Relaxed structures: YOBr on HfNI

In the stack, the two sheets are strained by up to about 3% to share a cell.

The stack (Br20Hf24I24N24O20Y20), relaxed in r2SCAN+rVV10:
132
Lattice="7.5065 0 0 0 19.1249 0 0 0 30.1893" pbc="T T F"
I 1.877 1.064 7.016
I 5.63 1.064 7.016
I 0 4.252 7.016
I 3.754 4.252 7.016
I 1.877 7.438 7.016
I 5.63 7.438 7.016
I 0 10.626 7.015
I 3.753 10.626 7.015
I 1.877 13.814 7.016
I 5.63 13.814 7.016
I 0 17.001 7.016
I 3.753 17.001 7.016
Hf 0 0.002 9.202
Hf 3.754 0.002 9.202
Hf 1.877 3.188 9.203
Hf 5.63 3.188 9.203
Hf 0 6.377 9.203
Hf 3.754 6.377 9.203
Hf 1.877 9.564 9.202
Hf 5.63 9.564 9.202
Hf 0 12.752 9.202
Hf 3.754 12.752 9.202
Hf 1.877 15.939 9.202
Hf 5.63 15.939 9.202
N 0 2.137 9.596
N 3.753 2.137 9.596
N 1.877 5.323 9.598
N 5.63 5.323 9.598
N 0 8.512 9.596
N 3.753 8.512 9.596
N 1.877 11.698 9.596
N 5.63 11.698 9.596
N 0 14.886 9.595
N 3.753 14.886 9.595
N 1.877 18.075 9.595
N 5.63 18.075 9.595
N 1.876 3.175 11.325
N 5.63 3.175 11.325
N 0.001 6.365 11.326
N 3.754 6.365 11.326
N 1.876 9.548 11.324
N 5.629 9.548 11.324
N 0.001 12.739 11.322
N 3.754 12.739 11.322
N 1.876 15.926 11.321
N 5.629 15.926 11.321
N 0.001 19.115 11.323
N 3.754 19.115 11.323
Hf 0 2.122 11.718
Hf 3.753 2.122 11.718
Hf 1.877 5.31 11.719
Hf 5.63 5.31 11.719
Hf 0 8.499 11.718
Hf 3.753 8.499 11.718
Hf 1.877 11.686 11.716
Hf 5.63 11.686 11.716
Hf 0 14.874 11.715
Hf 3.753 14.874 11.715
Hf 1.877 18.06 11.715
Hf 5.63 18.06 11.715
I 1.879 1.057 13.915
I 5.632 1.057 13.915
I 3.752 4.245 13.907
I 7.505 4.245 13.907
I 1.878 7.438 13.919
I 5.631 7.438 13.919
I 3.75 10.63 13.894
I 7.504 10.63 13.894
I 1.881 13.813 13.906
I 5.634 13.813 13.906
I 3.75 16.994 13.885
I 7.503 16.994 13.885
Br 0.307 2.085 17.589
Br 4.06 2.085 17.589
Br 0.309 5.911 17.592
Br 4.062 5.911 17.592
Br 0.313 9.725 17.605
Br 4.066 9.725 17.605
Br 0.304 13.557 17.591
Br 4.057 13.557 17.591
Br 0.314 17.389 17.613
Br 4.068 17.389 17.613
Y 2.186 0.171 19.255
Y 5.94 0.171 19.255
Y 2.187 3.995 19.253
Y 5.94 3.995 19.253
Y 2.186 7.819 19.254
Y 5.94 7.819 19.254
Y 2.186 11.644 19.255
Y 5.94 11.644 19.255
Y 2.186 15.47 19.256
Y 5.94 15.47 19.256
O 0.31 0.171 20.413
O 4.063 0.171 20.413
O 2.186 2.083 20.385
O 5.939 2.083 20.385
O 0.31 3.995 20.411
O 4.063 3.995 20.411
O 2.186 5.907 20.385
O 5.94 5.907 20.385
O 0.31 7.82 20.413
O 4.063 7.82 20.413
O 2.187 9.732 20.386
O 5.94 9.732 20.386
O 0.31 11.645 20.411
O 4.063 11.645 20.411
O 2.186 13.557 20.385
O 5.939 13.557 20.385
O 0.31 15.469 20.412
O 4.063 15.469 20.412
O 2.187 17.382 20.387
O 5.94 17.382 20.387
Y 0.31 2.083 21.543
Y 4.063 2.083 21.543
Y 0.31 5.907 21.543
Y 4.063 5.907 21.543
Y 0.31 9.731 21.543
Y 4.063 9.731 21.543
Y 0.31 13.557 21.544
Y 4.063 13.557 21.544
Y 0.31 17.383 21.543
Y 4.063 17.383 21.543
Br 2.187 0.171 23.204
Br 5.94 0.171 23.204
Br 2.187 3.996 23.203
Br 5.94 3.996 23.203
Br 2.187 7.821 23.204
Br 5.94 7.821 23.204
Br 2.187 11.646 23.203
Br 5.94 11.646 23.203
Br 2.187 15.47 23.203
Br 5.94 15.47 23.203
